Relaxed surfaces of Te3Zr3As (P3m1)

Miller indices refer to the conventional cell with roughly a = 3.9 Å, c = 13.6 Å. A slab's termination, or an adsorbate's site, needn't be the most stable one. Unless it was free, the lattice is the bulk crystal's, which may come from another functional.

A (11-20) slab with Te8Zr4 beyond the crystal's formula (4 As, 20 Te and 16 Zr atoms), relaxed in r2SCAN+rVV10:
40
Lattice="6.7466 0 0 0 13.7636 0 0 0 28.6331" pbc="T T F"
Te 2.133 6.88 7.034
Te 4.669 9.862 7.004
Zr 0.079 8.423 7.856
Zr 3.426 8.433 9.107
Te 5.575 6.488 9.42
Te 1.216 10.321 9.486
Te 0.149 1.708 10.283
As 4.33 3.411 11.232
Te 2.222 6.603 11.235
Te 4.417 10.147 11.277
Zr 6.741 8.491 11.444
Zr 6.628 4.598 11.486
Zr 2.411 1.877 11.816
Zr 5.626 1.896 13.203
Zr 3.31 4.782 13.303
Te 5.589 6.648 13.33
Te 1.076 10.35 13.343
Zr 3.297 8.518 13.378
Te 3.472 13.664 13.429
As 1.119 3.337 13.494
As 4.492 3.337 15.139
Te 0.098 13.664 15.204
Zr 6.683 4.782 15.33
Te 2.215 6.648 15.303
Zr 6.671 8.518 15.256
Te 4.45 10.35 15.29
Zr 2.252 1.896 15.431
Zr 5.784 1.877 16.817
Zr 3.255 4.598 17.147
Zr 3.367 8.491 17.189
As 0.957 3.411 17.401
Te 5.595 6.603 17.398
Te 1.043 10.147 17.356
Te 3.522 1.708 18.35
Te 4.59 10.321 19.147
Te 2.202 6.488 19.213
Zr 0.053 8.433 19.526
Zr 3.453 8.423 20.777
Te 5.507 6.88 21.599
Te 1.296 9.862 21.629

A (11-20) slab with Te2 beyond the crystal's formula (12 As, 38 Te and 36 Zr atoms), relaxed in r2SCAN+rVV10:
86
Lattice="6.7466 0 0 0 27.5271 0 0 0 28.6331" pbc="T T F"
Te 4.641 9.581 6.928
Te 2.163 6.434 7.375
Te 4.413 16.715 7.389
Zr 0.123 8.31 7.907
Te 3.443 1.755 8.284
Zr 3.474 8.4 9.221
Te 5.658 20.37 9.341
As 0.871 3.435 9.39
Te 5.583 6.409 9.443
Te 1.267 10.318 9.39
As 1.22 17.139 9.432
Zr 3.161 4.593 9.476
Zr 3.56 18.379 9.503
Zr 5.859 15.782 9.57
Zr 5.698 1.857 9.846
Zr 6.647 8.465 11.241
Te 0.01 13.671 11.238
Te 2.217 20.435 11.236
Te 4.369 23.839 11.151
Zr 2.249 1.86 11.349
Te 4.426 10.259 11.265
Te 0.084 27.353 11.327
Te 2.244 6.632 11.399
As 4.479 16.935 11.405
Zr 6.651 18.539 11.401
As 4.442 3.333 11.521
Zr 6.483 22.114 11.549
Zr 6.7 4.698 11.567
Zr 2.135 15.653 11.573
Te 1.065 10.34 13.246
Zr 3.291 18.436 13.178
Te 1.014 24.049 13.217
Te 3.333 27.401 13.235
Te 3.296 13.639 13.29
Zr 5.553 15.477 13.318
Zr 3.329 22.358 13.29
Zr 5.572 1.687 13.359
As 1.126 3.165 13.36
Zr 3.33 4.706 13.426
Te 5.548 6.718 13.368
Zr 3.357 8.649 13.392
As 1.012 17.065 13.422
Te 5.499 20.377 13.483
Zr 6.703 4.706 15.207
Zr 6.73 8.649 15.241
As 4.386 17.065 15.211
Te 2.126 20.377 15.15
Zr 2.199 1.687 15.274
As 4.499 3.165 15.273
Te 2.175 6.718 15.265
Te 6.669 13.639 15.343
Zr 2.179 15.477 15.315
Zr 6.702 22.358 15.343
Te 4.438 10.34 15.387
Te 4.387 24.049 15.416
Te 6.706 27.401 15.398
Zr 6.665 18.436 15.455
As 1.069 3.333 17.112
Zr 3.327 4.698 17.066
Zr 5.508 15.653 17.06
Zr 3.11 22.114 17.084
Te 5.617 6.632 17.234
As 1.105 16.935 17.228
Zr 3.278 18.539 17.232
Zr 5.622 1.86 17.284
Te 3.457 27.353 17.306
Zr 3.274 8.465 17.392
Te 1.052 10.259 17.368
Te 3.383 13.671 17.395
Te 5.591 20.435 17.397
Te 0.996 23.839 17.482
Zr 2.324 1.857 18.787
Zr 2.486 15.782 19.063
Zr 0.186 18.379 19.13
As 4.244 3.435 19.243
Zr 6.535 4.593 19.157
Te 2.209 6.409 19.19
Te 4.641 10.318 19.243
As 4.593 17.139 19.201
Te 2.285 20.37 19.292
Zr 0.101 8.4 19.412
Te 0.069 1.755 20.349
Zr 3.496 8.31 20.726
Te 1.039 16.715 21.244
Te 5.537 6.434 21.259
Te 1.268 9.581 21.705

A (11-20) slab with Te4Zr2 beyond the crystal's formula (10 As, 34 Te and 32 Zr atoms), relaxed in r2SCAN+rVV10:
76
Lattice="6.7466 0 0 0 27.5271 0 0 0 26.6855" pbc="T T F"
Te 4.765 9.682 6.806
Te 2.273 6.479 7.286
Zr 0.223 8.385 7.839
Te 3.569 1.791 8.313
Te 3.371 15.433 8.332
Zr 3.591 8.465 9.039
Te 1.026 23.441 9
Te 5.672 6.405 9.302
Te 1.434 10.441 9.266
As 0.829 17.195 9.31
Te 5.287 20.305 9.3
As 0.964 3.488 9.37
Zr 3.254 4.65 9.407
Zr 3.205 18.195 9.677
Zr 5.693 15.571 9.8
Zr 5.81 1.921 9.899
Zr 3.289 22.281 10.008
Zr 0.035 8.53 10.948
Te 4.525 10.256 11.202
Zr 2.353 1.974 11.342
Te 2.361 6.756 11.287
Te 0.011 13.515 11.31
Zr 2.135 15.558 11.313
Zr 6.561 18.428 11.449
Zr 6.677 22.277 11.366
Te 0.246 27.444 11.379
As 4.563 3.491 11.49
Zr 0.116 4.84 11.542
As 4.4 16.921 11.55
Te 2.057 20.284 11.471
Te 4.494 24.231 11.465
Te 3.455 0.066 13.343
Zr 5.698 1.846 13.343
As 1.263 3.282 13.343
Zr 3.4 4.911 13.343
Te 5.728 6.871 13.343
Zr 3.477 8.739 13.343
Te 1.051 10.056 13.343
Te 3.2 13.607 13.343
Zr 5.479 15.312 13.343
As 0.977 16.881 13.343
Zr 3.179 18.363 13.343
Te 5.445 20.439 13.343
Zr 3.149 22.292 13.343
Te 0.918 24.101 13.343
Zr 0.116 4.84 15.143
As 4.4 16.921 15.136
As 4.563 3.491 15.195
Zr 6.561 18.428 15.237
Te 2.057 20.284 15.214
Te 4.494 24.231 15.221
Zr 2.353 1.974 15.343
Zr 6.677 22.277 15.32
Te 0.246 27.444 15.306
Te 2.361 6.756 15.399
Te 0.011 13.515 15.375
Zr 2.135 15.558 15.373
Te 4.525 10.256 15.483
Zr 0.035 8.53 15.738
Zr 3.289 22.281 16.677
Zr 5.81 1.921 16.787
Zr 5.693 15.571 16.886
Zr 3.205 18.195 17.008
As 0.964 3.488 17.316
Zr 3.254 4.65 17.279
Te 5.672 6.405 17.383
Te 1.434 10.441 17.42
As 0.829 17.195 17.375
Te 5.287 20.305 17.386
Zr 3.591 8.465 17.647
Te 1.026 23.441 17.685
Te 3.569 1.791 18.372
Te 3.371 15.433 18.353
Zr 0.223 8.385 18.847
Te 2.273 6.479 19.399
Te 4.765 9.682 19.88

A (11-20) slab with AsTe3Zr beyond the crystal's formula (6 As, 18 Te and 16 Zr atoms), relaxed in r2SCAN+rVV10:
40
Lattice="6.7466 0 0 0 13.7636 0 0 0 24.7379" pbc="T T F"
Te 6.708 0.439 7.06
Te 4.666 9.882 7.052
Te 2.215 6.763 7.346
As 4.239 3.342 7.402
Zr 2.207 1.796 7.87
Zr 0.166 8.575 7.907
Zr 5.602 1.851 9.327
Zr 3.358 4.779 9.326
Zr 3.51 8.599 9.318
As 1.038 3.475 9.436
Te 5.684 6.644 9.464
Te 1.279 10.488 9.509
Te 3.392 13.703 9.512
Te 6.691 0.036 11.341
As 4.466 3.332 11.305
Te 2.249 6.761 11.356
Zr 6.705 8.645 11.394
Te 4.471 10.418 11.365
Zr 2.225 1.886 11.474
Zr 6.705 4.762 11.482
Zr 5.599 1.886 13.264
Zr 3.331 4.762 13.256
Zr 3.331 8.645 13.344
Te 3.317 0.036 13.397
As 1.092 3.332 13.433
Te 5.622 6.761 13.382
Te 1.098 10.418 13.373
Te 4.652 10.488 15.229
Te 0.019 13.703 15.226
As 4.411 3.475 15.301
Te 2.31 6.644 15.274
Zr 2.229 1.851 15.411
Zr 6.731 4.779 15.412
Zr 0.137 8.599 15.419
Zr 3.539 8.575 16.831
Zr 5.58 1.796 16.868
As 0.866 3.342 17.336
Te 5.588 6.763 17.392
Te 3.334 0.439 17.678
Te 1.293 9.882 17.686

A (11-20) slab with As2Te2Zr2 beyond the crystal's formula (7 As, 17 Te and 17 Zr atoms), relaxed in r2SCAN+rVV10:
41
Lattice="6.7466 0 0 0 13.7636 0 0 0 26.6855" pbc="T T F"
Te 6.594 1.44 6.724
Te 2.375 5.456 6.783
As 4.495 3.479 7.108
Zr 2.311 2.282 7.682
Zr 6.703 4.55 7.788
Te 3.348 0.091 9.197
Te 5.696 6.711 9.363
Zr 5.576 1.892 9.501
Zr 3.503 4.783 9.486
As 1.172 3.325 9.701
Te 4.466 10.04 11.094
Te 2.241 6.731 11.305
Te 6.719 13.695 11.289
As 4.473 3.283 11.45
Zr 6.716 4.79 11.447
Zr 2.264 1.704 11.471
Zr 6.686 8.532 11.755
Zr 5.612 1.74 13.343
As 1.074 3.232 13.343
Zr 3.237 4.746 13.343
Te 5.486 6.61 13.343
Zr 3.402 8.701 13.343
Te 1.213 10.527 13.343
Te 3.398 13.585 13.343
Zr 6.686 8.532 14.931
Zr 2.264 1.704 15.215
As 4.473 3.283 15.236
Zr 6.716 4.79 15.239
Te 2.241 6.731 15.381
Te 6.719 13.695 15.397
Te 4.466 10.04 15.591
As 1.172 3.325 16.985
Zr 5.576 1.892 17.185
Zr 3.503 4.783 17.2
Te 5.696 6.711 17.323
Te 3.348 0.091 17.489
Zr 6.703 4.55 18.898
Zr 2.311 2.282 19.003
As 4.495 3.479 19.577
Te 2.375 5.456 19.902
Te 6.594 1.44 19.961

A (11-20) slab with AsTeZr beyond the crystal's formula (6 As, 16 Te and 16 Zr atoms), relaxed in r2SCAN+rVV10:
38
Lattice="6.7466 0 0 0 13.7636 0 0 0 24.7379" pbc="T T F"
Te 1.02 2.878 5.449
Te 2.267 6.528 7.403
As 4.573 3.3 7.492
Zr 2.466 1.943 7.628
Zr 0.165 4.54 7.565
Te 0.976 10.005 9.204
Te 5.57 6.595 9.297
Te 3.368 13.583 9.279
As 1.088 3.093 9.465
Zr 3.26 4.697 9.464
Zr 5.492 1.806 9.627
Zr 3.088 8.277 9.606
Zr 6.643 4.593 11.235
Zr 6.684 8.524 11.345
Te 4.367 10.219 11.264
Te 6.653 13.552 11.341
Zr 2.164 1.622 11.368
As 4.369 3.214 11.477
Te 2.102 6.539 11.539
Te 5.475 6.539 13.199
As 0.995 3.214 13.261
Zr 5.538 1.622 13.37
Zr 3.311 8.524 13.393
Te 3.279 13.552 13.397
Zr 3.27 4.593 13.503
Te 0.993 10.219 13.474
Zr 2.118 1.806 15.111
Zr 6.461 8.277 15.132
As 4.461 3.093 15.273
Zr 6.633 4.697 15.274
Te 2.196 6.595 15.441
Te 4.349 10.005 15.534
Te 6.741 13.583 15.459
Zr 5.839 1.943 17.11
As 1.2 3.3 17.246
Zr 3.538 4.54 17.172
Te 5.64 6.528 17.335
Te 4.393 2.878 19.289

A (11-20) slab with As2Te4Zr2 beyond the crystal's formula (7 As, 19 Te and 17 Zr atoms), relaxed in r2SCAN+rVV10:
43
Lattice="6.7466 0 0 0 13.7636 0 0 0 26.6855" pbc="T T F"
Te 0.019 0.391 7.086
As 4.31 3.274 7.394
Te 2.348 6.714 7.406
Zr 2.251 1.784 7.896
Zr 3.469 4.809 9.248
Te 1.144 10.24 9.209
Zr 5.661 1.823 9.302
Te 5.734 6.693 9.29
As 1.095 3.487 9.44
Zr 3.223 8.381 9.398
Te 3.426 13.686 9.527
Zr 6.739 8.669 11.189
Te 4.455 10.352 11.213
As 4.497 3.321 11.324
Te 6.72 0.034 11.352
Zr 6.673 4.816 11.44
Zr 2.233 1.875 11.484
Te 2.259 6.731 11.462
Zr 5.682 1.838 13.343
As 1.126 3.391 13.343
Zr 3.462 4.718 13.343
Te 5.613 6.813 13.343
Zr 3.421 8.753 13.343
Te 1.042 10.319 13.343
Te 3.389 13.75 13.343
Zr 2.233 1.875 15.201
Zr 6.673 4.816 15.245
Te 2.259 6.731 15.224
Te 6.72 0.034 15.333
As 4.497 3.321 15.361
Zr 6.739 8.669 15.497
Te 4.455 10.352 15.473
As 1.095 3.487 17.245
Te 3.426 13.686 17.158
Zr 3.223 8.381 17.287
Zr 5.661 1.823 17.384
Zr 3.469 4.809 17.437
Te 5.734 6.693 17.395
Te 1.144 10.24 17.476
Zr 2.251 1.784 18.79
As 4.31 3.274 19.291
Te 2.348 6.714 19.279
Te 0.019 0.391 19.6

A (11-20) slab with AsTeZr beyond the crystal's formula (12 As, 34 Te and 34 Zr atoms), relaxed in r2SCAN+rVV10:
80
Lattice="6.7466 0 0 0 27.5271 0 0 0 26.6855" pbc="T T F"
Te 1.066 2.954 5.461
Te 2.326 6.609 7.413
As 4.639 3.371 7.451
Zr 2.519 2.039 7.637
Zr 0.224 4.642 7.568
Te 3.46 15.444 8.323
Te 1.105 23.463 9.01
Te 1.007 10.007 9.191
Te 5.615 6.647 9.337
As 0.917 17.201 9.308
Te 5.376 20.298 9.294
Te 3.404 27.414 9.251
Zr 3.336 4.755 9.446
As 1.123 3.194 9.486
Zr 5.54 1.869 9.581
Zr 3.154 8.373 9.654
Zr 3.297 18.193 9.679
Zr 5.781 15.577 9.794
Zr 3.362 22.261 9.988
Zr 6.683 4.653 11.314
Te 4.442 10.318 11.303
Te 0.101 13.509 11.285
Zr 2.22 15.555 11.308
Te 6.707 27.4 11.322
Zr 2.227 1.686 11.365
As 4.434 3.246 11.431
Zr 6.701 8.57 11.393
Zr 6.641 18.422 11.448
Zr 0.011 22.269 11.366
Te 2.149 6.588 11.498
Te 2.136 20.276 11.468
Te 4.559 24.192 11.469
As 4.486 16.91 11.555
Zr 5.561 1.678 13.343
As 1.043 3.182 13.343
Zr 3.297 4.582 13.343
Te 5.548 6.623 13.343
Zr 3.316 8.538 13.343
Te 1.06 10.326 13.343
Te 3.285 13.616 13.343
Zr 5.577 15.298 13.343
As 1.064 16.876 13.343
Zr 3.265 18.36 13.343
Te 5.524 20.431 13.343
Zr 3.208 22.272 13.343
Te 0.986 24.103 13.343
Te 3.315 27.373 13.343
As 4.486 16.91 15.131
Te 2.149 6.588 15.187
Zr 6.641 18.422 15.237
Te 2.136 20.276 15.218
Te 4.559 24.192 15.216
Zr 2.227 1.686 15.321
As 4.434 3.246 15.255
Zr 6.701 8.57 15.293
Zr 0.011 22.269 15.32
Zr 6.683 4.653 15.371
Te 4.442 10.318 15.383
Te 0.101 13.509 15.401
Zr 2.22 15.555 15.377
Te 6.707 27.4 15.363
Zr 3.362 22.261 16.697
Zr 5.781 15.577 16.892
Zr 3.154 8.373 17.032
Zr 3.297 18.193 17.006
Zr 5.54 1.869 17.104
As 1.123 3.194 17.199
Zr 3.336 4.755 17.24
Te 5.615 6.647 17.348
As 0.917 17.201 17.378
Te 5.376 20.298 17.391
Te 3.404 27.414 17.435
Te 1.007 10.007 17.495
Te 1.105 23.463 17.675
Te 3.46 15.444 18.362
Zr 2.519 2.039 19.048
Zr 0.224 4.642 19.118
As 4.639 3.371 19.235
Te 2.326 6.609 19.272
Te 1.066 2.954 21.225

A (11-20) slab with AsTeZr beyond the crystal's formula (12 As, 34 Te and 34 Zr atoms), relaxed in r2SCAN+rVV10:
80
Lattice="6.7466 0 0 0 27.5271 0 0 0 24.7379" pbc="T T F"
Te 1.113 2.95 5.438
Te 0.051 15.466 6.392
Te 4.454 23.304 6.986
Te 1.992 20.259 7.311
Te 2.356 6.603 7.389
As 4.249 17.202 7.384
As 4.661 3.379 7.482
Zr 0.255 4.615 7.549
Zr 2.555 2.019 7.623
Zr 6.613 18.225 7.769
Zr 2.345 15.607 7.889
Zr 0.005 22.217 8.016
Te 1.055 10.067 9.191
Te 5.657 6.669 9.285
Te 3.465 27.434 9.282
Te 3.412 13.535 9.363
Zr 5.584 15.55 9.378
Zr 3.348 22.237 9.375
As 1.173 3.175 9.454
Zr 3.345 4.774 9.454
Zr 3.221 18.445 9.519
Te 1.192 24.213 9.477
Zr 5.578 1.895 9.623
Zr 3.17 8.345 9.596
Te 5.512 20.262 9.562
As 1.065 16.959 9.659
Zr 6.732 4.673 11.228
Zr 0.021 8.587 11.335
Te 4.447 10.272 11.271
Te 6.663 13.552 11.269
Zr 6.58 22.339 11.291
Zr 2.247 1.713 11.362
Zr 2.152 15.353 11.442
As 4.422 16.874 11.361
Te 2.111 20.429 11.4
Te 4.332 24.073 11.371
Te 6.731 27.413 11.352
As 4.454 3.301 11.477
Te 2.192 6.611 11.536
Zr 6.641 18.383 11.501
Te 5.565 6.611 13.202
Zr 3.268 18.383 13.237
As 1.081 3.301 13.261
Zr 5.526 15.353 13.296
Te 5.484 20.429 13.338
Zr 5.62 1.713 13.376
Zr 3.395 8.587 13.403
As 1.048 16.874 13.376
Zr 3.207 22.339 13.447
Te 0.958 24.073 13.367
Te 3.358 27.413 13.386
Zr 3.359 4.673 13.51
Te 1.073 10.272 13.467
Te 3.29 13.552 13.469
Zr 2.204 1.895 15.115
Zr 6.543 8.345 15.142
As 4.439 16.959 15.079
Zr 6.594 18.445 15.219
Te 2.139 20.262 15.176
As 4.546 3.175 15.284
Zr 6.718 4.774 15.284
Te 4.566 24.213 15.261
Te 0.038 13.535 15.375
Zr 2.21 15.55 15.36
Zr 6.722 22.237 15.363
Te 2.283 6.669 15.453
Te 4.428 10.067 15.547
Te 0.092 27.434 15.456
Zr 3.378 22.217 16.721
Zr 5.718 15.607 16.849
Zr 3.239 18.225 16.969
Zr 5.928 2.019 17.115
Zr 3.628 4.615 17.189
As 1.288 3.379 17.256
Te 5.73 6.603 17.349
As 0.875 17.202 17.354
Te 5.365 20.259 17.427
Te 1.081 23.304 17.752
Te 3.424 15.466 18.346
Te 4.486 2.95 19.3

A (11-20) slab with AsTe3Zr beyond the crystal's formula (12 As, 36 Te and 34 Zr atoms), relaxed in r2SCAN+rVV10:
82
Lattice="6.7466 0 0 0 27.5271 0 0 0 24.7379" pbc="T T F"
Te 0.096 15.467 6.406
Te 0.19 1.749 6.468
Te 4.507 23.317 6.999
Te 4.515 9.906 7.052
Te 2.153 6.476 7.242
Te 2.043 20.27 7.32
As 4.414 3.516 7.383
As 4.299 17.208 7.387
Zr 0.048 4.594 7.709
Zr 6.666 18.23 7.769
Zr 2.493 1.968 7.94
Zr 2.401 15.602 7.889
Zr 0.059 22.23 8.025
Zr 3.257 8.614 8.918
Te 0.934 10.207 9.118
Te 5.676 6.748 9.299
Zr 3.408 4.894 9.446
Te 3.468 13.531 9.357
Zr 5.635 15.549 9.374
Zr 3.402 22.249 9.389
Te 3.58 27.462 9.438
Zr 5.721 1.974 9.455
Zr 3.277 18.448 9.524
Te 1.247 24.227 9.482
Te 5.565 20.271 9.567
As 1.219 3.409 9.658
As 1.119 16.961 9.657
Zr 6.734 8.763 11.22
Te 4.331 10.197 11.247
Te 6.714 13.553 11.269
Zr 6.637 22.349 11.298
Te 0.071 27.512 11.304
As 4.533 3.373 11.392
Zr 6.723 4.895 11.423
Te 2.24 6.835 11.367
Zr 2.205 15.352 11.439
As 4.475 16.873 11.363
Te 2.165 20.435 11.404
Te 4.391 24.091 11.375
Zr 2.308 1.82 11.46
Zr 6.692 18.385 11.501
Zr 3.319 18.385 13.237
Zr 5.681 1.82 13.278
As 1.159 3.373 13.346
Zr 3.35 4.895 13.314
Zr 5.578 15.352 13.299
Te 5.538 20.435 13.334
Te 5.614 6.835 13.371
As 1.102 16.873 13.375
Zr 3.264 22.349 13.44
Te 1.017 24.091 13.363
Te 3.445 27.512 13.434
Zr 3.361 8.763 13.518
Te 0.958 10.197 13.49
Te 3.34 13.553 13.469
As 4.592 3.409 15.08
As 4.493 16.961 15.081
Zr 6.65 18.448 15.214
Te 2.192 20.271 15.171
Zr 2.347 1.974 15.283
Zr 0.034 4.894 15.292
Zr 0.028 22.249 15.349
Te 4.621 24.227 15.256
Te 0.206 27.462 15.299
Te 2.303 6.748 15.439
Te 0.095 13.531 15.381
Zr 2.262 15.549 15.364
Te 4.307 10.207 15.62
Zr 6.63 8.614 15.82
Zr 3.432 22.23 16.713
Zr 5.866 1.968 16.798
Zr 5.774 15.602 16.849
Zr 3.421 4.594 17.029
Zr 3.293 18.23 16.969
As 1.041 3.516 17.354
As 0.926 17.208 17.351
Te 5.417 20.27 17.418
Te 5.526 6.476 17.496
Te 1.142 9.906 17.686
Te 1.134 23.317 17.739
Te 3.563 1.749 18.27
Te 3.469 15.467 18.332

A (11-20) slab with As2 beyond the crystal's formula (14 As, 36 Te and 36 Zr atoms), relaxed in r2SCAN+rVV10:
86
Lattice="6.7466 0 0 0 27.5271 0 0 0 26.6855" pbc="T T F"
Te 1.091 16.759 5.465
Te 6.685 0.441 6.966
As 4.668 17.179 7.449
Te 2.354 20.419 7.407
As 4.208 3.353 7.507
Zr 2.548 15.847 7.64
Zr 0.251 18.453 7.568
Zr 2.185 1.773 7.87
Te 1.175 9.747 9.052
Te 1.05 23.845 9.204
Zr 5.586 1.724 9.257
Te 5.504 6.648 9.327
Te 3.434 13.697 9.255
Te 5.648 20.462 9.336
Zr 3.37 18.567 9.441
Te 3.331 27.362 9.449
As 1.004 3.382 9.46
As 1.154 17.009 9.487
Zr 3.399 4.609 9.599
Zr 5.571 15.681 9.582
Zr 3.18 22.183 9.64
Zr 3.4 8.504 10.027
Te 6.736 13.686 11.323
Zr 6.71 18.468 11.315
Te 4.473 24.106 11.308
Te 6.623 27.394 11.291
As 4.44 3.089 11.387
Zr 0.045 8.556 11.4
Zr 2.257 15.498 11.366
As 4.462 17.058 11.43
Zr 6.743 22.387 11.394
Zr 2.112 1.689 11.479
Zr 6.59 4.666 11.453
Te 2.132 6.516 11.503
Te 4.587 10.457 11.488
Te 2.179 20.399 11.493
Zr 5.578 1.636 13.343
As 0.997 3.183 13.343
Zr 3.271 4.552 13.343
Te 5.516 6.674 13.343
Zr 3.193 8.534 13.343
Te 1.025 10.428 13.343
Te 3.346 13.658 13.343
Zr 5.591 15.492 13.343
As 1.074 16.997 13.343
Zr 3.33 18.397 13.343
Te 5.579 20.438 13.343
Zr 3.327 22.345 13.343
Te 1.082 24.163 13.343
Te 3.281 27.334 13.343
Zr 2.112 1.689 15.206
Zr 6.59 4.666 15.232
Te 2.132 6.516 15.182
Te 4.587 10.457 15.197
Te 2.179 20.399 15.192
As 4.44 3.089 15.299
Zr 0.045 8.556 15.285
Zr 2.257 15.498 15.32
As 4.462 17.058 15.256
Zr 6.743 22.387 15.292
Te 6.736 13.686 15.362
Zr 6.71 18.468 15.371
Te 4.473 24.106 15.378
Te 6.623 27.394 15.394
Zr 3.4 8.504 16.659
Zr 3.18 22.183 17.045
Zr 3.399 4.609 17.087
Zr 5.571 15.681 17.104
As 1.004 3.382 17.225
As 1.154 17.009 17.198
Zr 3.37 18.567 17.245
Te 3.331 27.362 17.237
Te 5.648 20.462 17.35
Zr 5.586 1.724 17.428
Te 5.504 6.648 17.359
Te 3.434 13.697 17.431
Te 1.05 23.845 17.481
Te 1.175 9.747 17.634
Zr 2.185 1.773 18.815
Zr 2.548 15.847 19.046
Zr 0.251 18.453 19.118
As 4.208 3.353 19.179
As 4.668 17.179 19.236
Te 2.354 20.419 19.278
Te 6.685 0.441 19.719
Te 1.091 16.759 21.221

A (11-20) slab with As2 beyond the crystal's formula (7 As, 15 Te and 15 Zr atoms), relaxed in r2SCAN+rVV10:
37
Lattice="6.7466 0 0 0 13.7636 0 0 0 26.6855" pbc="T T F"
Te 0.056 0.56 6.963
As 4.338 3.44 7.523
Zr 2.323 1.862 7.867
Zr 5.699 1.814 9.259
Te 5.689 6.669 9.424
As 1.147 3.459 9.453
Te 3.457 13.699 9.469
Zr 3.565 4.754 9.613
Te 4.387 10.108 11.088
Te 2.221 6.761 11.331
Te 6.743 13.723 11.291
As 4.55 3.233 11.422
Zr 0.025 4.785 11.416
Zr 2.235 1.795 11.498
Zr 6.538 8.511 11.648
Zr 5.692 1.716 13.343
As 1.062 3.27 13.343
Zr 3.214 4.737 13.343
Te 5.454 6.609 13.343
Zr 3.369 8.759 13.343
Te 1.105 10.438 13.343
Te 3.394 13.651 13.343
Zr 6.538 8.511 15.037
Zr 2.235 1.795 15.187
As 4.55 3.233 15.264
Zr 0.025 4.785 15.269
Te 2.221 6.761 15.355
Te 6.743 13.723 15.395
Te 4.387 10.108 15.598
Zr 3.565 4.754 17.072
As 1.147 3.459 17.233
Te 3.457 13.699 17.216
Te 5.689 6.669 17.262
Zr 5.699 1.814 17.427
Zr 2.323 1.862 18.819
As 4.338 3.44 19.162
Te 0.056 0.56 19.722

A (11-20) slab with As2 beyond the crystal's formula (14 As, 36 Te and 36 Zr atoms), relaxed in r2SCAN+rVV10:
86
Lattice="6.7466 0 0 0 27.5271 0 0 0 28.6331" pbc="T T F"
Te 0.044 0.556 6.963
As 4.32 3.449 7.483
Zr 2.302 1.881 7.861
Te 3.511 15.537 8.341
Te 1.173 23.435 8.963
Zr 5.695 1.836 9.255
Te 5.717 6.636 9.345
As 0.964 17.275 9.328
Te 5.455 20.338 9.256
Te 3.44 27.467 9.443
As 1.135 3.469 9.476
Zr 3.549 4.741 9.579
Zr 3.329 18.299 9.71
Zr 5.806 15.68 9.834
Zr 3.462 22.297 9.959
Te 4.368 10.203 11.125
Te 6.731 0.007 11.3
Te 2.236 6.752 11.295
Te 0.124 13.609 11.31
Zr 2.297 15.623 11.325
Zr 0.064 22.309 11.319
As 4.559 3.232 11.391
Te 4.654 24.271 11.444
Zr 2.248 1.803 11.475
Zr 6.741 4.823 11.451
Zr 6.423 8.428 11.517
Zr 6.682 18.518 11.461
Te 2.228 20.337 11.504
As 4.525 17.033 11.604
Te 1.054 10.306 13.183
Te 3.371 13.625 13.218
Zr 3.292 22.405 13.248
Zr 3.313 4.69 13.297
Zr 3.424 8.673 13.284
As 1.132 16.947 13.308
Te 5.571 20.497 13.347
Te 1.046 24.145 13.315
Te 3.376 27.427 13.33
Zr 5.642 1.752 13.366
As 1.091 3.273 13.37
Zr 5.608 15.426 13.387
Zr 3.353 18.455 13.447
Te 5.542 6.677 13.489
Te 2.169 6.677 15.144
Zr 2.235 15.426 15.246
Zr 6.726 18.455 15.186
Zr 2.268 1.752 15.267
As 4.465 3.273 15.264
Zr 6.686 4.69 15.336
Zr 0.05 8.673 15.349
As 4.506 16.947 15.325
Te 2.198 20.497 15.287
Te 4.419 24.145 15.319
Te 0.002 27.427 15.303
Te 6.744 13.625 15.415
Zr 6.665 22.405 15.385
Te 4.427 10.306 15.451
As 1.152 17.033 17.03
Zr 3.05 8.428 17.116
Te 5.602 20.337 17.129
Zr 5.622 1.803 17.159
As 1.186 3.232 17.242
Zr 3.367 4.823 17.183
Zr 3.309 18.518 17.172
Te 1.281 24.271 17.189
Te 3.357 0.007 17.333
Te 5.61 6.752 17.338
Te 3.498 13.609 17.323
Zr 5.67 15.623 17.308
Zr 3.438 22.309 17.314
Te 0.994 10.203 17.508
Zr 0.089 22.297 18.675
Zr 2.433 15.68 18.799
Zr 6.702 18.299 18.923
Zr 0.176 4.741 19.054
As 4.508 3.469 19.157
Te 0.067 27.467 19.19
Te 2.344 6.636 19.289
As 4.338 17.275 19.305
Zr 2.322 1.836 19.378
Te 2.081 20.338 19.377
Te 4.547 23.435 19.67
Te 0.137 15.537 20.293
Zr 5.675 1.881 20.772
As 0.947 3.449 21.15
Te 3.418 0.556 21.67

A (11-20) slab (6 As, 18 Te and 18 Zr atoms), relaxed in r2SCAN+rVV10:
42
Lattice="6.7466 0 0 0 13.7636 0 0 0 24.7379" pbc="T T F"
Te 0.128 1.755 6.394
Te 4.527 9.619 6.98
Te 2.071 6.562 7.295
As 4.328 3.507 7.37
Zr 6.691 4.528 7.752
Zr 2.425 1.913 7.884
Zr 0.076 8.514 7.999
Zr 5.665 1.868 9.375
Zr 3.425 8.529 9.357
Te 3.506 13.618 9.364
Zr 3.301 4.752 9.504
Te 5.594 6.562 9.55
Te 1.266 10.498 9.471
As 1.145 3.274 9.648
Zr 6.655 8.631 11.279
Te 6.732 13.645 11.28
Zr 2.227 1.677 11.433
As 4.499 3.191 11.359
Te 2.192 6.728 11.398
Te 4.402 10.351 11.373
Zr 6.723 4.691 11.496
Zr 3.35 4.691 13.242
Zr 5.6 1.677 13.305
Te 5.566 6.728 13.34
As 1.126 3.191 13.379
Te 1.029 10.351 13.365
Zr 3.282 8.631 13.459
Te 3.359 13.645 13.458
As 4.518 3.274 15.09
Zr 6.674 4.752 15.234
Te 2.22 6.562 15.188
Te 4.639 10.498 15.267
Zr 2.292 1.868 15.363
Zr 0.052 8.529 15.381
Te 0.133 13.618 15.374
Zr 3.449 8.514 16.739
Zr 5.798 1.913 16.854
Zr 3.318 4.528 16.986
As 0.954 3.507 17.368
Te 5.444 6.562 17.442
Te 1.154 9.619 17.758
Te 3.501 1.755 18.344
